Relaxed structures: Pm-3m Ba3SnO(110) on P-6m2 MoP(10-11)

2 cells of Ba3SnO(110) on 6 of MoP(10-11), with [1-1-1] along [11-2-3]; the film is strained by +2.9% and −4.6% in the plane and +0.8% along its normal. The learned potential PET-MAD placed the film on the substrate, for up to three pairs of terminations. DFT then relaxed up to 6 Å on each side of the interface, with the rest of the substrate held and the rest of the film rigid, and the same atoms of each slab alone.

The interface (18 Ba, 36 Mo, 6 O, 36 P and 6 Sn atoms), relaxed in r2SCAN+rVV10:
102
Lattice="-3.2292 8.4695 0 -9.6876 0 0 0 0 38.4" pbc="T T F"
P -9.69 1.174 7.22
P -6.461 1.174 7.22
P -3.232 1.174 7.22
P -11.305 5.409 7.22
P -8.075 5.409 7.22
P -4.846 5.409 7.22
Mo -9.69 3.618 7.73
Mo -6.46 3.618 7.73
Mo -3.231 3.618 7.73
Mo -11.304 7.853 7.73
Mo -8.075 7.853 7.73
Mo -4.846 7.853 7.73
P -8.076 2.971 9.36
P -4.847 2.971 9.36
P -1.618 2.971 9.36
P -9.691 7.205 9.36
P -6.461 7.205 9.36
P -3.232 7.205 9.36
Mo -9.69 1.138 9.72
Mo -6.46 1.138 9.72
Mo -3.231 1.138 9.72
Mo -11.304 5.373 9.72
Mo -8.075 5.373 9.72
Mo -4.846 5.373 9.72
P -8.076 0.536 11.452
P -4.847 0.536 11.452
P -1.617 0.536 11.452
P -9.69 4.771 11.452
P -6.461 4.771 11.452
P -3.232 4.771 11.452
Mo -8.074 2.959 11.81
Mo -4.845 2.959 11.81
Mo -1.616 2.959 11.81
Mo -9.689 7.194 11.81
Mo -6.46 7.194 11.81
Mo -3.23 7.194 11.81
P -9.686 2.366 13.561
P -6.462 2.376 13.581
P -3.233 2.369 13.559
P -11.301 6.601 13.567
P -8.071 6.611 13.578
P -4.85 6.61 13.571
Mo -8.069 0.557 13.887
Mo -4.851 0.557 13.891
Mo -1.617 0.556 13.888
Mo -9.668 4.794 13.885
Mo -6.468 4.798 13.896
Mo -3.245 4.791 13.882
P -4.852 4.199 15.64
P -1.613 4.176 15.572
P -9.691 8.426 15.636
P -6.465 8.408 15.639
P -3.223 8.417 15.633
P -8.07 4.182 15.675
Mo -9.667 2.386 15.973
Mo -6.462 2.399 16.009
Mo -3.255 2.379 15.977
Mo -11.315 6.622 15.985
Mo -8.076 6.616 16.018
Mo -4.844 6.626 15.999
P -1.599 1.715 17.765
Mo -4.78 4.137 17.936
Mo -1.65 4.16 17.858
P -6.449 5.929 17.92
Mo -12.871 8.402 17.946
Mo -9.752 8.401 17.92
P -4.842 1.709 17.992
Mo -8.121 4.151 18.022
P -9.745 5.966 18.02
P -3.198 5.988 17.987
Mo -6.433 8.39 17.961
P -8.06 1.744 18.111
Ba -7.975 6.814 20.539
Ba -1.649 2.785 20.612
Ba -5.865 1.979 21.017
Ba -11.815 6.487 21.102
O -3.184 4.273 22.113
O -9.888 8.23 22.061
Sn -5.23 8.323 22.15
Sn -8.463 4.012 22.291
Ba -5.062 5.012 23.645
Ba -8.373 0.764 23.834
Ba -8.413 7.379 23.947
Ba -1.953 3.197 23.996
O -9.907 1.936 25.919
Sn -5.057 1.939 25.919
Ba -8.293 4.056 25.918
Sn -11.515 6.174 25.919
O -6.678 6.17 25.919
Ba -5.064 8.291 25.918
Ba -2.001 3.087 27.689
Ba -8.459 7.322 27.689
Ba -8.428 0.898 27.987
Ba -5.198 5.133 27.987
Sn -8.386 4.042 29.602
Sn -5.157 8.277 29.602
O -3.07 3.884 29.89
O -9.528 8.118 29.89
Ba -5.225 2.031 30.034
Ba -11.683 6.266 30.034
Ba -1.397 2.66 31.313
Ba -7.856 6.895 31.313

The strained slab of Pm-3m Ba3SnO(110) alone (18 Ba, 6 O and 6 Sn atoms), relaxed in r2SCAN+rVV10:
30
Lattice="-3.2292 8.4695 0 -9.6876 0 0 0 0 24" pbc="T T F"
Ba -1.349 2.633 6.563
Ba -7.809 6.869 6.564
Ba -5.23 2.043 7.905
Ba -11.691 6.276 7.905
O -3.006 3.889 7.99
O -9.465 8.125 7.992
Sn -8.381 4.029 8.355
Sn -5.151 8.263 8.355
Ba -8.384 0.88 10.055
Ba -5.156 5.115 10.057
Ba -1.94 3.071 10.163
Ba -8.4 7.307 10.164
O -9.901 1.923 12.025
Sn -5.05 1.927 12.025
Ba -8.286 4.044 12.023
Sn -11.509 6.161 12.025
O -6.671 6.158 12.025
Ba -5.057 8.278 12.023
Ba -1.994 3.075 13.794
Ba -8.453 7.309 13.794
Ba -8.421 0.885 14.093
Ba -5.192 5.12 14.093
Sn -8.379 4.03 15.707
Sn -5.15 8.264 15.707
O -3.064 3.871 15.996
O -9.522 8.106 15.996
Ba -5.218 2.019 16.14
Ba -11.677 6.253 16.14
Ba -1.391 2.647 17.419
Ba -7.849 6.882 17.419
